Relaxed crystal structures

SiAs4Se8 (P-1), relaxed in r2SCAN+rVV10:
{"group": "P-1", "cell": {"a": 7.99, "b": 8.16, "c": 11.176, "alpha": 91.88, "beta": 90.85, "gamma": 90.44}, "sites": [["Si", "2i", 0.6544, 0.5593, 0.252], ["As", "2i", 0.4648, 0.1806, 0.2771], ["As", "2i", 0.8422, 0.9397, 0.2755], ["As", "2i", 0.2711, 0.754, 0.2301], ["As", "2i", 0.0331, 0.3645, 0.2281], ["Se", "2i", 0.2224, 0.2804, 0.3821], ["Se", "2i", 0.0887, 0.8522, 0.3838], ["Se", "2i", 0.3685, 0.9881, 0.1247], ["Se", "2i", 0.9301, 0.1202, 0.1233], ["Se", "2i", 0.503, 0.3859, 0.1262], ["Se", "2i", 0.7997, 0.7201, 0.1249], ["Se", "2i", 0.4898, 0.7104, 0.3796], ["Se", "2i", 0.8241, 0.4204, 0.3788]]}
